Relaxed structures from a DFT study of interstitial C in Ga2O3 (C2/m)

They can include metastable forms and reference structures, such as a clean host or a free molecule. Learned potentials proposed many of the starting structures, and made any amorphous part.

A periodic cell (CGa68O102, charge +4), relaxed in HSE06:
171
Lattice="-3.3664 -4.563 -11.2802 -1.3865 -12.168 5.6401 -10.8923 6.084 -5.6401" pbc="T T T"
Ga -13.52 1.508 -15.242
O -13.125 -4.578 -13.516
O -13.095 -1.554 -13.498
O -13.1 1.498 -13.461
Ga -10.193 -3.059 -12.951
Ga -10.16 -0.045 -12.997
O -9.188 -1.552 -12.652
Ga -13.455 -6.092 -12.353
Ga -13.445 -3.075 -12.35
Ga -13.462 -0.064 -12.37
Ga -7.364 -4.422 -12.15
O -11.544 -6.093 -11.668
O -11.543 -3.07 -11.667
O -11.544 -0.065 -11.724
O -5.446 -4.584 -11.56
O -7.487 -6.074 -10.992
O -13.594 -7.618 -10.937
O -13.606 -4.576 -10.944
O -13.598 -1.519 -10.946
O -7.471 -3.009 -10.847
Ga -11.661 1.319 -10.433
Ga -11.69 -10.66 -10.252
Ga -11.706 -7.614 -10.269
Ga -11.712 -4.582 -10.282
Ga -11.724 -1.581 -10.26
Ga -5.569 -3.014 -10.165
Ga -5.582 -6.07 -10.129
O -9.791 -7.61 -9.924
O -3.647 -6.087 -9.9
O -9.792 -4.555 -9.934
O -9.822 -1.503 -9.916
O -9.867 1.546 -9.873
Ga -8.84 -9.14 -9.571
Ga -8.829 -6.081 -9.624
Ga -8.849 -3.019 -9.579
Ga -8.823 0.01 -9.616
O -12.05 -12.186 -9.104
O -12.038 -9.136 -9.096
O -12.043 -6.093 -9.108
O -12.061 -3.071 -9.109
O -5.916 -1.497 -9.075
O -12.075 -0.005 -9.122
O -5.948 -7.586 -9.025
O -5.929 -4.546 -9.023
O -8.339 0.003 -7.852
O -8.324 -12.16 -7.841
O -8.393 -9.117 -7.804
O -8.398 -6.084 -7.843
O -8.363 -3.027 -7.822
Ga -11.519 -9.164 -7.363
Ga -11.524 -6.062 -7.376
Ga -11.564 -3.018 -7.36
Ga -5.453 -10.646 -7.265
Ga -5.462 -7.601 -7.253
Ga -5.504 -1.51 -7.316
Ga -11.637 -0.002 -7.337
Ga -5.465 -4.553 -7.246
O -10.593 1.502 -7.089
O -4.481 -12.179 -7.017
O -10.6 -10.686 -6.983
O -4.466 -9.121 -7.018
O -4.465 -6.073 -6.994
O -10.61 -4.538 -6.994
O -4.478 -3.014 -6.971
O -10.615 -1.494 -7.042
Ga -11.478 3.026 -6.951
O -10.648 -7.609 -6.938
O -10.535 4.565 -6.92
Ga -8.672 -13.65 -6.673
Ga -8.678 -10.65 -6.664
Ga -8.691 -7.596 -6.654
Ga -8.693 -4.557 -6.68
Ga -2.572 -3.07 -6.734
Ga -8.711 -1.507 -6.679
Ga -8.65 1.512 -6.695
O -6.796 -13.697 -5.99
O -6.801 -10.637 -5.977
O -12.884 -9.189 -6.001
O -6.81 -7.591 -5.975
O -12.89 -6.035 -6.015
O -6.825 -4.565 -5.983
O -6.8 -1.522 -5.982
O -6.786 1.519 -5.997
O -8.859 -12.151 -5.264
O -8.88 -6.087 -5.263
O -8.891 -3.047 -5.267
O -2.625 -1.53 -5.316
O -8.869 0.002 -5.291
O -8.841 3.025 -5.293
O -8.869 -9.117 -5.248
O -2.651 -4.489 -5.221
Ga -12.901 -7.607 -5.001
Ga -6.949 -12.143 -4.587
Ga -6.96 -9.118 -4.564
Ga -6.956 -6.082 -4.574
Ga -7.026 -3.059 -4.579
Ga -7.007 0.009 -4.586
Ga -6.927 3.021 -4.599
Ga -4.228 -1.524 -4.39
O -5.028 -15.233 -4.278
O -5.038 -9.119 -4.269
O -5.025 -6.057 -4.266
O -5.072 -3.079 -4.265
O -11.215 -1.524 -4.294
O -5.064 0.033 -4.253
O -11.189 1.544 -4.326
O -5.036 -12.175 -4.245
O -11.254 -7.605 -4.175
O -11.267 -4.594 -4.235
Ga -4.04 -13.696 -4.001
Ga -4.052 -10.642 -4.006
Ga -10.194 -9.131 -3.963
Ga -4.055 -7.593 -4.014
Ga -10.194 -6.077 -3.964
Ga -10.24 -3.047 -3.981
Ga -10.225 -0.001 -4.004
Ga -10.159 3.035 -3.977
Ga -4.02 -4.564 -3.933
O -7.281 -10.643 -3.412
O -7.286 -7.595 -3.418
O -7.311 -4.568 -3.421
O -7.293 -1.522 -3.44
O -7.303 1.519 -3.435
O -1.478 -2.623 -3.07
C -2.103 -1.522 -2.864
O -3.327 -1.522 -2.487
O -3.57 -13.702 -2.209
O -3.6 -10.637 -2.213
O -9.734 -9.127 -2.204
O -3.575 -7.579 -2.241
O -9.744 -6.083 -2.2
O -3.575 -4.534 -2.153
O -9.746 -3.049 -2.224
O -3.566 1.504 -2.148
Ga -6.801 -7.597 -1.657
Ga -6.813 -4.561 -1.665
Ga -6.84 -1.525 -1.673
Ga -6.824 -10.647 -1.644
O -5.821 -6.073 -1.359
O -11.981 -4.536 -1.428
O -5.801 -3.025 -1.411
O -5.803 -0.023 -1.414
O -5.855 -12.191 -1.315
O -5.83 -9.129 -1.35
Ga -3.951 -12.146 -1.115
Ga -3.939 -9.079 -1.12
Ga -10.033 -4.55 -1.053
Ga -9.99 -7.609 -1.036
Ga -3.921 -6.103 -1.048
Ga -3.992 -3.165 -0.872
O -2.049 -9.076 -0.448
O -8.148 -7.61 -0.363
O -2.05 -6.054 -0.36
O -8.156 -4.56 -0.375
O -2.086 -3 -0.284
O -4.085 -7.609 0.347
O -4.033 -10.734 0.419
O -10.223 -6.075 0.359
O -4.102 -4.578 0.435
Ga -2.167 -10.452 0.849
Ga -2.222 -7.543 1.051
Ga -2.218 -4.559 1.136
O -6.395 -9.148 1.389
O -6.427 -6.102 1.388
Ga -5.397 -10.649 1.71
Ga -5.421 -7.614 1.661
O -2.562 -9.122 2.166
O -2.558 -6.073 2.238
O -2.866 -12.587 2.569
Ga -2.126 -9.11 3.954
Ga -1.971 -12.148 4.321

A periodic cell (CGa68O102, charge +2), relaxed in HSE06:
171
Lattice="-3.3664 -4.563 -11.2802 -1.3865 -12.168 5.6401 -10.8923 6.084 -5.6401" pbc="T T T"
Ga -13.523 1.538 -15.228
O -13.101 -4.559 -13.521
O -13.099 -1.529 -13.501
O -13.089 1.543 -13.438
Ga -10.19 -3.03 -12.981
Ga -10.214 0.004 -12.941
O -9.22 -4.553 -12.65
O -9.223 -1.511 -12.654
Ga -13.428 -6.1 -12.439
Ga -13.469 -3.044 -12.361
Ga -13.422 -0.043 -12.333
O -11.532 -6.093 -11.705
O -11.549 -3.021 -11.699
O -5.421 -4.551 -11.582
O -11.555 0.013 -11.633
O -13.581 -7.675 -11.102
O -13.606 -4.538 -10.951
O -7.475 -6.072 -10.902
O -7.484 -3.043 -10.895
O -13.596 -1.524 -10.921
Ga -11.634 -7.741 -10.502
Ga -11.696 -4.471 -10.413
Ga -11.72 -10.689 -10.241
Ga -5.566 -6.068 -10.205
Ga -5.591 -3.031 -10.205
Ga -11.728 -1.513 -10.221
Ga -11.688 1.492 -10.19
O -9.836 -7.598 -9.899
O -3.642 -6.052 -9.886
O -9.862 -4.595 -9.901
O -9.822 -1.53 -9.926
O -9.797 1.526 -9.926
Ga -8.82 -9.127 -9.617
Ga -8.822 -6.088 -9.617
Ga -8.852 -3.059 -9.633
Ga -8.825 -0.012 -9.632
O -12.413 -6.195 -9.423
O -12.085 -12.174 -9.069
O -12.034 -9.103 -9.137
O -5.902 -7.585 -9.063
O -12.061 -3.084 -9.106
O -5.898 -1.506 -9.066
O -12.051 -0.013 -9.055
O -12.061 3.031 -9.064
O -5.89 -4.542 -9.048
C -12.844 -6.55 -8.296
O -13.965 -7.189 -8.213
O -8.346 -9.13 -7.85
O -8.35 -6.095 -7.852
O -8.376 -3.065 -7.871
O -8.364 -0.019 -7.864
O -8.349 -12.166 -7.835
Ga -5.469 -13.683 -7.284
Ga -5.456 -10.648 -7.294
Ga -11.594 -9.129 -7.339
Ga -5.44 -7.59 -7.294
Ga -5.41 -4.548 -7.29
Ga -11.627 -3.079 -7.316
Ga -5.433 -1.515 -7.303
Ga -11.592 -0.026 -7.279
Ga -11.595 3.022 -7.275
O -4.459 -12.174 -7.001
O -10.614 -10.641 -7.026
O -4.474 -9.122 -7.011
O -4.437 -6.075 -6.994
O -10.623 -4.603 -7.014
O -4.382 -3.011 -7.041
O -10.621 -1.563 -7.029
O -10.605 1.502 -7.021
O -10.603 4.542 -6.993
O -10.56 -7.648 -6.945
Ga -11.566 -6.135 -6.855
Ga -8.702 -13.675 -6.663
Ga -8.692 -10.644 -6.686
Ga -8.651 -7.621 -6.687
Ga -8.671 -4.572 -6.708
Ga -8.7 -1.539 -6.718
Ga -8.686 1.504 -6.711
Ga -2.576 -3.189 -6.475
O -6.792 -13.692 -5.973
O -6.797 -10.65 -5.996
O -12.97 -9.065 -6.045
O -6.785 -7.599 -5.999
O -6.774 -4.555 -6.026
O -6.784 -1.532 -6.035
O -6.787 1.502 -6.026
O -13.024 -6.041 -5.724
O -8.859 -12.17 -5.276
O -8.834 -9.137 -5.27
O -8.848 -6.078 -5.285
O -8.843 -3.053 -5.32
O -2.746 -1.52 -5.34
O -8.85 -0.015 -5.306
O -8.848 3.027 -5.288
O -2.704 -4.597 -5.198
Ga -6.973 -12.154 -4.593
Ga -6.954 -9.13 -4.582
Ga -6.949 -6.097 -4.607
Ga -6.954 -3.048 -4.633
Ga -6.965 -0.004 -4.633
Ga -6.971 3.04 -4.602
Ga -13.122 -7.588 -4.477
Ga -4.058 -13.649 -4.262
O -5.035 -12.135 -4.272
O -11.192 -7.593 -4.267
O -5.042 -6.089 -4.264
O -11.189 -4.586 -4.259
O -5.027 -3.048 -4.298
O -11.184 -1.517 -4.285
O -5.039 0.007 -4.298
O -11.185 1.535 -4.279
O -5.011 -15.173 -4.194
O -5.035 -9.116 -4.25
Ga -4.036 -10.615 -3.96
Ga -10.19 -9.121 -3.991
Ga -4.043 -7.597 -3.974
Ga -10.165 -6.092 -3.965
Ga -10.2 -3.045 -4.049
Ga -4.081 -1.516 -3.965
Ga -10.198 0.01 -4.018
Ga -10.197 3.055 -3.997
Ga -4.08 -4.574 -3.926
O -7.277 -4.566 -3.474
O -7.272 -1.527 -3.477
O -7.288 1.51 -3.464
O -7.283 -10.65 -3.428
O -7.299 -7.606 -3.434
O -9.712 -3.061 -2.29
O -3.58 -10.638 -2.153
O -9.744 -9.137 -2.215
O -3.565 -7.585 -2.204
O -9.73 -6.121 -2.204
O -3.597 -4.55 -2.174
O -3.615 -1.512 -2.197
O -3.613 1.533 -2.166
Ga -6.82 -10.644 -1.661
Ga -6.835 -7.613 -1.66
Ga -6.782 -4.584 -1.723
Ga -6.803 -1.518 -1.716
O -5.79 -12.175 -1.408
O -5.832 -9.126 -1.363
O -5.827 -6.102 -1.382
O -12.008 -4.564 -1.359
O -5.847 -3.045 -1.368
Ga -10.086 -4.592 -1.14
Ga -3.921 -9.067 -1.027
Ga -10.079 -7.634 -1.036
Ga -3.924 -6.074 -1.027
Ga -3.931 -3.029 -1.018
Ga -3.94 0.007 -1.019
Ga -4 -12.005 -0.819
O -8.156 -4.623 -0.46
O -8.183 -7.62 -0.363
O -2.05 -9.128 -0.345
O -2.045 -6.073 -0.349
O -2.047 -3.024 -0.346
O -4.097 -7.588 0.373
O -10.233 -6.086 0.362
O -4.103 -4.546 0.382
O -4.14 -10.58 0.455
Ga -2.199 -7.587 1.043
Ga -2.21 -4.55 1.066
Ga -2.235 -10.633 1.196
O -6.457 -9.1 1.386
O -6.442 -6.082 1.365
Ga -5.508 -10.62 1.726
Ga -5.444 -7.594 1.67
O -2.556 -9.091 2.233
O -2.538 -6.078 2.212
O -2.628 -12.177 2.331
Ga -2.092 -12.187 4.069

A periodic cell (CGa68O102), relaxed in HSE06:
171
Lattice="-3.3664 -4.563 -11.2802 -1.3865 -12.168 5.6401 -10.8923 6.084 -5.6401" pbc="T T T"
Ga -13.574 -1.496 -15.25
Ga -13.549 1.59 -15.193
O -13.095 -4.573 -13.507
O -13.108 -1.576 -13.479
O -13.157 1.405 -13.404
Ga -10.208 -3.053 -12.935
Ga -10.217 -0.02 -12.923
O -9.203 -4.563 -12.651
O -9.217 -1.536 -12.649
Ga -13.409 -6.105 -12.407
Ga -13.452 -3.084 -12.323
Ga -13.452 -0.098 -12.302
O -11.54 -6.078 -11.655
O -5.409 -4.561 -11.646
O -11.554 -3.061 -11.644
O -11.547 -0.043 -11.614
O -13.579 -7.602 -11.063
O -7.451 -6.076 -10.909
O -13.614 -4.573 -10.925
O -7.46 -3.047 -10.919
O -13.612 -1.545 -10.902
Ga -11.7 -7.616 -10.254
Ga -11.709 -10.657 -10.234
Ga -5.55 -6.071 -10.22
Ga -11.726 -4.578 -10.239
Ga -5.573 -3.031 -10.245
Ga -11.703 -1.539 -10.229
Ga -11.664 1.489 -10.162
O -9.792 -7.59 -9.939
O -3.643 -6.04 -9.884
O -9.806 -4.572 -9.911
O -9.79 -1.535 -9.905
O -9.766 1.503 -9.857
Ga -8.838 -9.125 -9.631
Ga -8.803 -6.082 -9.625
Ga -8.809 -3.057 -9.628
Ga -8.799 -0.023 -9.601
O -12.047 -12.177 -9.062
O -11.932 -9.138 -9.084
O -5.906 -7.597 -9.063
O -12.072 -6.11 -9.069
O -5.887 -4.546 -9.068
O -12.045 -3.055 -9.082
O -5.891 -1.501 -9.087
O -12.027 -0.029 -9.047
O -12.044 3.027 -9.028
O -8.359 -12.173 -7.855
O -8.39 -9.11 -7.86
O -14.077 -8.363 -7.918
O -8.335 -3.044 -7.86
O -8.365 -6.085 -7.848
O -8.33 -0.008 -7.832
Ga -5.469 -10.672 -7.289
Ga -11.601 -9.149 -7.272
Ga -5.468 -7.625 -7.285
Ga -11.575 -6.075 -7.291
Ga -5.428 -4.566 -7.293
Ga -11.597 -3.039 -7.308
Ga -5.443 -1.513 -7.306
Ga -11.585 -0.009 -7.272
Ga -11.583 3.04 -7.263
O -4.456 -12.197 -7.073
O -10.611 -10.671 -6.997
O -4.477 -9.151 -7.004
O -10.626 -7.611 -6.996
O -4.483 -6.111 -6.972
O -10.596 -4.552 -7.023
O -4.426 -3.034 -7.017
O -10.593 -1.529 -7.008
O -10.598 1.513 -6.987
O -10.604 4.568 -6.988
Ga -8.692 -13.695 -6.701
Ga -8.707 -10.635 -6.718
Ga -8.712 -7.601 -6.688
Ga -8.679 -4.557 -6.7
Ga -8.677 -1.528 -6.693
Ga -8.688 1.52 -6.675
Ga -2.571 -3.231 -6.446
O -6.807 -13.694 -6.034
O -6.859 -10.602 -6.047
O -6.825 -7.595 -6.007
O -12.906 -6.069 -5.98
O -6.79 -4.557 -6.013
O -6.784 -1.527 -6.008
O -6.806 1.532 -5.993
O -12.868 -9.224 -5.885
O -8.869 -12.18 -5.285
O -8.881 -9.106 -5.284
O -8.863 -6.065 -5.283
O -8.839 -3.036 -5.303
O -2.686 -1.6 -5.275
O -8.844 -0.002 -5.277
O -8.856 3.048 -5.257
O -2.714 -4.643 -5.17
Ga -7.044 -12.12 -4.605
Ga -6.996 -9.095 -4.609
Ga -13.089 -7.626 -4.57
Ga -6.979 -6.071 -4.601
Ga -6.953 -3.035 -4.603
Ga -6.949 -0.003 -4.598
Ga -6.966 3.039 -4.581
O -5.171 -11.993 -4.494
Ga -4.179 -13.526 -4.356
O -5.046 -15.16 -4.325
O -5.087 -9.07 -4.286
O -5.074 -6.072 -4.254
O -11.181 -4.56 -4.277
O -5.037 -3.043 -4.277
O -11.184 -1.513 -4.288
O -5.025 -0.017 -4.288
O -11.188 1.536 -4.264
O -11.182 -7.606 -4.241
Ga -4.09 -10.585 -4.008
Ga -10.188 -9.126 -3.957
Ga -4.074 -7.579 -3.977
Ga -10.197 -6.083 -3.978
Ga -10.193 -3.036 -4.027
Ga -4.033 -1.532 -3.977
Ga -10.2 0.013 -3.999
Ga -4.094 -4.569 -3.917
O -7.366 -10.6 -3.443
O -7.339 -7.579 -3.437
O -7.296 -4.548 -3.445
O -7.281 -1.518 -3.441
O -7.282 1.509 -3.433
C -3.592 -13.295 -2.518
O -9.689 -3.053 -2.276
O -3.62 -10.5 -2.246
O -9.742 -9.12 -2.179
O -3.596 -7.543 -2.212
O -9.74 -6.092 -2.2
O -3.592 -4.544 -2.17
O -3.59 -1.52 -2.2
O -3.594 1.517 -2.216
Ga -6.877 -10.609 -1.676
Ga -6.865 -7.577 -1.667
Ga -6.839 -4.547 -1.671
Ga -6.822 -1.517 -1.666
O -5.89 -12.128 -1.398
O -5.876 -9.094 -1.376
O -5.856 -6.068 -1.38
O -11.988 -4.553 -1.406
O -5.837 -3.036 -1.38
Ga -3.949 -9.047 -1.066
Ga -10.059 -4.561 -1.09
Ga -3.951 -12.019 -1.048
Ga -10.087 -7.599 -1.015
Ga -3.945 -6.055 -1.025
Ga -3.927 -3.024 -1.02
Ga -3.923 0.002 -1.048
O -2.048 -9.111 -0.376
O -8.195 -7.594 -0.353
O -8.177 -4.559 -0.379
O -2.045 -6.076 -0.349
O -2.038 -3.034 -0.336
O -4.104 -10.645 0.349
O -4.103 -7.596 0.353
O -10.238 -6.057 0.397
O -4.1 -4.556 0.379
Ga -2.193 -10.657 1.031
Ga -2.203 -7.598 1.035
Ga -2.211 -4.558 1.069
O -6.422 -6.1 1.347
O -6.431 -9.135 1.364
Ga -5.449 -10.655 1.655
Ga -5.445 -7.615 1.653
O -2.553 -12.174 2.206
O -2.57 -9.133 2.165
O -2.55 -6.091 2.208
Ga -2.117 -9.137 3.929
Ga -2.084 -12.167 3.982

A periodic cell (CGa68O102, charge +4), relaxed in DD-r2SCAN (26.5% exact exchange):
171
Lattice="-3.3153 -4.5262 -11.2031 -1.3831 -12.0698 5.6015 -10.7797 6.0349 -5.6015" pbc="T T T"
Ga -13.359 1.496 -15.133
O -12.967 -4.538 -13.42
O -12.939 -1.538 -13.401
O -12.943 1.487 -13.366
Ga -10.079 -3.034 -12.86
Ga -10.047 -0.044 -12.904
O -9.076 -1.54 -12.566
Ga -13.302 -6.04 -12.263
Ga -13.293 -3.048 -12.261
Ga -13.31 -0.06 -12.278
Ga -7.267 -4.39 -12.073
O -11.411 -6.042 -11.58
O -11.41 -3.044 -11.58
O -11.411 -0.062 -11.634
O -5.369 -4.547 -11.485
O -13.447 -7.554 -10.861
O -7.396 -6.024 -10.918
O -13.459 -4.538 -10.869
O -13.452 -1.505 -10.87
O -7.381 -2.985 -10.779
Ga -11.532 1.314 -10.352
Ga -11.562 -10.571 -10.178
Ga -11.578 -7.55 -10.193
Ga -11.583 -4.543 -10.207
Ga -11.595 -1.565 -10.187
Ga -5.512 -6.02 -10.063
Ga -5.498 -2.988 -10.098
O -9.681 -7.546 -9.851
O -9.681 -4.516 -9.861
O -3.595 -6.037 -9.832
O -9.711 -1.488 -9.842
O -9.753 1.536 -9.797
Ga -8.719 -6.03 -9.557
Ga -8.731 -9.064 -9.505
Ga -8.74 -2.992 -9.512
Ga -8.714 0.012 -9.546
O -11.95 -0.002 -9.055
O -11.93 -12.084 -9.037
O -11.917 -9.061 -9.028
O -5.881 -7.524 -8.966
O -11.921 -6.042 -9.04
O -5.862 -4.507 -8.963
O -11.938 -3.044 -9.042
O -5.852 -1.484 -9.012
O -8.222 -12.063 -7.785
O -8.289 -9.043 -7.751
O -8.295 -6.035 -7.789
O -8.258 -3.002 -7.767
O -8.233 0 -7.795
Ga -5.43 -13.558 -7.273
Ga -11.405 -9.09 -7.306
Ga -11.409 -6.012 -7.318
Ga -11.446 -2.993 -7.305
Ga -5.446 -1.497 -7.267
Ga -11.516 -0.004 -7.284
Ga -5.391 -10.557 -7.214
Ga -5.4 -7.537 -7.205
Ga -5.404 -4.514 -7.198
O -4.421 -12.077 -6.968
O -4.407 -9.044 -6.971
O -10.498 -1.482 -6.993
O -10.472 1.485 -7.039
O -10.485 -10.599 -6.935
O -10.532 -7.548 -6.89
O -4.407 -6.021 -6.948
O -10.494 -4.501 -6.945
O -4.421 -2.986 -6.921
Ga -11.351 2.999 -6.905
O -10.418 4.529 -6.879
Ga -2.531 -3.045 -6.682
Ga -8.576 -13.541 -6.623
Ga -8.581 -10.563 -6.616
Ga -8.595 -7.535 -6.608
Ga -8.596 -4.52 -6.632
Ga -8.612 -1.496 -6.629
Ga -8.552 1.498 -6.646
O -12.756 -5.985 -5.962
O -6.716 -13.587 -5.943
O -6.721 -10.551 -5.931
O -12.75 -9.113 -5.949
O -6.731 -7.53 -5.93
O -6.746 -4.528 -5.938
O -6.719 -1.51 -5.933
O -6.708 1.507 -5.949
O -2.594 -1.516 -5.27
O -8.777 0.002 -5.255
O -8.751 3.003 -5.258
O -8.766 -12.052 -5.229
O -8.775 -9.044 -5.215
O -8.786 -6.038 -5.23
O -2.619 -4.453 -5.186
O -8.799 -3.021 -5.233
Ga -12.774 -7.545 -4.95
Ga -6.875 -12.045 -4.554
Ga -6.935 0.012 -4.55
Ga -6.856 3 -4.565
Ga -6.886 -9.045 -4.532
Ga -6.883 -6.034 -4.543
Ga -6.953 -3.036 -4.545
Ga -4.19 -1.51 -4.366
O -11.101 -1.512 -4.257
O -11.076 1.534 -4.291
O -4.973 -15.11 -4.242
O -4.981 -12.077 -4.208
O -4.984 -9.046 -4.233
O -4.973 -6.011 -4.232
O -11.15 -4.559 -4.197
O -5.021 -3.057 -4.23
O -5.013 0.038 -4.217
O -11.134 -7.542 -4.14
Ga -3.988 -13.585 -3.967
Ga -3.999 -10.557 -3.973
Ga -4.003 -7.533 -3.981
Ga -10.116 0 -3.973
Ga -10.08 -9.056 -3.931
Ga -10.079 -6.028 -3.931
Ga -3.972 -4.53 -3.905
Ga -10.128 -3.023 -3.949
Ga -10.049 3.012 -3.945
O -7.213 -10.558 -3.386
O -7.219 -7.535 -3.391
O -7.245 -4.533 -3.395
O -7.226 -1.509 -3.414
O -7.238 1.51 -3.407
O -1.456 -2.604 -3.054
C -2.08 -1.509 -2.843
O -3.295 -1.508 -2.461
O -3.522 -13.591 -2.187
O -3.551 -10.55 -2.193
O -9.626 -9.053 -2.184
O -3.528 -7.516 -2.221
O -9.635 -6.032 -2.18
O -9.636 -3.021 -2.205
O -3.527 -4.496 -2.14
O -3.518 1.492 -2.135
Ga -6.75 -4.523 -1.651
Ga -6.778 -1.512 -1.659
Ga -6.76 -10.562 -1.629
Ga -6.737 -7.536 -1.643
O -5.76 -6.022 -1.351
O -11.858 -4.492 -1.416
O -5.741 -2.999 -1.403
O -5.743 -0.023 -1.406
O -5.794 -12.094 -1.303
O -5.768 -9.056 -1.34
Ga -3.906 -12.046 -1.102
Ga -3.896 -9.005 -1.105
Ga -9.889 -7.547 -1.026
Ga -3.879 -6.05 -1.036
Ga -9.932 -4.51 -1.042
Ga -3.947 -3.134 -0.872
O -2.024 -9.002 -0.434
O -8.065 -7.547 -0.353
O -2.025 -6.004 -0.351
O -8.074 -4.522 -0.364
O -2.06 -2.973 -0.286
O -4.048 -7.547 0.345
O -3.998 -10.646 0.415
O -10.129 -6.024 0.355
O -4.064 -4.54 0.427
Ga -2.147 -10.372 0.852
Ga -2.202 -7.484 1.046
Ga -2.2 -4.523 1.127
O -6.34 -9.069 1.385
O -6.369 -6.051 1.385
Ga -5.346 -10.558 1.7
Ga -5.367 -7.55 1.654
O -2.547 -9.05 2.156
O -2.543 -6.024 2.225
O -2.841 -12.481 2.545
Ga -1.953 -12.046 4.289

A periodic cell (CGa68O102, charge +2), relaxed in DD-r2SCAN (26.5% exact exchange):
171
Lattice="-3.3153 -4.5262 -11.2031 -1.3831 -12.0698 5.6015 -10.7797 6.0349 -5.6015" pbc="T T T"
Ga -13.366 1.524 -15.127
O -12.944 -4.522 -13.43
O -12.943 -1.514 -13.412
O -12.933 1.535 -13.352
Ga -10.077 -3.006 -12.893
Ga -10.099 0.002 -12.856
O -9.109 -4.517 -12.568
O -9.111 -1.5 -12.573
Ga -13.28 -6.049 -12.351
Ga -13.316 -3.018 -12.279
Ga -13.271 -0.039 -12.25
O -11.403 -6.044 -11.619
O -11.418 -2.997 -11.614
O -11.422 0.013 -11.554
O -5.348 -4.515 -11.505
O -13.439 -7.613 -11.021
O -13.463 -4.502 -10.883
O -13.451 -1.512 -10.852
O -7.388 -6.024 -10.834
O -7.397 -3.019 -10.827
Ga -11.511 -7.675 -10.425
Ga -11.571 -4.44 -10.338
Ga -11.592 -10.6 -10.175
Ga -11.601 -1.502 -10.155
Ga -5.499 -6.02 -10.14
Ga -5.523 -3.008 -10.139
Ga -11.562 1.48 -10.125
O -9.714 -1.518 -9.857
O -9.689 1.515 -9.859
O -9.728 -7.536 -9.828
O -3.593 -6.005 -9.82
O -9.753 -4.559 -9.831
Ga -8.714 -9.052 -9.553
Ga -8.715 -6.039 -9.551
Ga -8.747 -3.035 -9.569
Ga -8.72 -0.011 -9.569
O -12.291 -6.141 -9.352
O -11.912 -9.027 -9.073
O -11.963 -12.075 -9.01
O -5.838 -7.525 -9.004
O -5.83 -4.507 -8.989
O -11.94 -3.062 -9.045
O -5.836 -1.494 -9.008
O -11.929 -0.014 -8.997
O -11.939 3.007 -9.006
C -12.709 -6.507 -8.23
O -13.834 -7.14 -8.148
O -8.247 -12.069 -7.785
O -8.241 -9.059 -7.8
O -8.247 -6.046 -7.799
O -8.274 -3.039 -7.819
O -8.264 -0.019 -7.813
Ga -11.472 -9.059 -7.29
Ga -11.509 -3.056 -7.268
Ga -5.377 -1.502 -7.257
Ga -5.411 -13.572 -7.238
Ga -5.397 -10.561 -7.247
Ga -5.378 -7.527 -7.247
Ga -5.351 -4.51 -7.244
Ga -11.474 -0.027 -7.233
Ga -11.477 2.997 -7.229
O -4.404 -12.075 -6.959
O -10.496 -10.559 -6.983
O -4.416 -9.048 -6.969
O -4.38 -6.024 -6.952
O -10.505 -4.566 -6.972
O -4.328 -2.985 -7.001
O -10.506 -1.552 -6.985
O -10.491 1.489 -6.978
O -10.489 4.506 -6.953
O -10.438 -7.593 -6.901
Ga -11.433 -6.091 -6.799
Ga -8.574 -4.535 -6.663
Ga -8.604 -1.526 -6.673
Ga -8.591 1.492 -6.667
Ga -8.605 -13.566 -6.62
Ga -8.594 -10.559 -6.642
Ga -8.549 -7.562 -6.644
Ga -2.537 -3.156 -6.442
O -6.718 -10.564 -5.954
O -12.831 -8.989 -6.003
O -6.705 -7.538 -5.956
O -6.696 -4.518 -5.982
O -6.708 -1.519 -5.991
O -6.71 1.49 -5.983
O -6.714 -13.582 -5.931
O -12.887 -5.991 -5.689
O -8.757 -6.029 -5.255
O -8.753 -3.029 -5.287
O -2.711 -1.508 -5.309
O -8.76 -0.015 -5.275
O -8.758 3.003 -5.258
O -8.768 -12.072 -5.246
O -8.742 -9.063 -5.239
O -2.671 -4.558 -5.174
Ga -6.901 -12.055 -4.564
Ga -6.881 -9.056 -4.553
Ga -6.876 -6.046 -4.578
Ga -6.882 -3.023 -4.602
Ga -6.892 -0.004 -4.602
Ga -6.899 3.016 -4.574
Ga -12.992 -7.527 -4.451
O -4.974 -3.023 -4.269
O -11.072 -1.505 -4.254
O -4.986 0.007 -4.269
O -4.963 -15.055 -4.17
Ga -4.018 -13.541 -4.228
O -4.984 -12.035 -4.245
O -4.983 -9.041 -4.221
O -11.08 -7.529 -4.24
O -4.988 -6.039 -4.235
O -11.076 -4.55 -4.229
O -11.073 1.521 -4.249
Ga -10.081 -9.047 -3.967
Ga -10.091 -3.021 -4.02
Ga -10.089 0.01 -3.991
Ga -10.089 3.03 -3.972
Ga -3.987 -10.529 -3.937
Ga -3.992 -7.535 -3.948
Ga -10.053 -6.042 -3.937
Ga -4.027 -4.537 -3.904
Ga -4.029 -1.503 -3.942
O -7.212 -4.53 -3.451
O -7.206 -1.515 -3.453
O -7.217 -10.564 -3.406
O -7.232 -7.543 -3.413
O -7.222 1.498 -3.442
O -9.609 -3.036 -2.271
O -9.64 -9.063 -2.203
O -3.518 -7.526 -2.191
O -9.625 -6.071 -2.189
O -3.55 -4.513 -2.163
O -3.57 -1.502 -2.186
O -3.566 1.52 -2.156
O -3.533 -10.552 -2.144
Ga -6.758 -10.558 -1.653
Ga -6.773 -7.552 -1.651
Ga -6.721 -4.548 -1.712
Ga -6.742 -1.507 -1.704
O -5.732 -12.077 -1.405
O -5.773 -9.053 -1.36
O -5.767 -6.053 -1.377
O -11.89 -4.527 -1.357
O -5.789 -3.022 -1.363
Ga -9.987 -4.555 -1.129
Ga -3.881 -8.997 -1.021
Ga -9.98 -7.573 -1.032
Ga -3.883 -6.025 -1.023
Ga -3.89 -3.006 -1.014
Ga -3.899 0.006 -1.016
Ga -3.956 -11.913 -0.825
O -8.077 -4.586 -0.451
O -8.103 -7.558 -0.36
O -2.026 -9.057 -0.34
O -2.021 -6.025 -0.346
O -2.024 -3 -0.343
O -4.103 -10.495 0.44
O -4.061 -7.527 0.364
O -10.14 -6.036 0.353
O -4.067 -4.509 0.372
Ga -2.182 -7.525 1.035
Ga -2.192 -4.514 1.056
Ga -2.218 -10.544 1.181
O -6.4 -9.026 1.376
O -6.385 -6.031 1.357
Ga -5.452 -10.534 1.71
Ga -5.389 -7.532 1.657
O -2.544 -9.017 2.215
O -2.525 -6.028 2.194
O -2.615 -12.078 2.309
Ga -2.084 -12.088 4.035
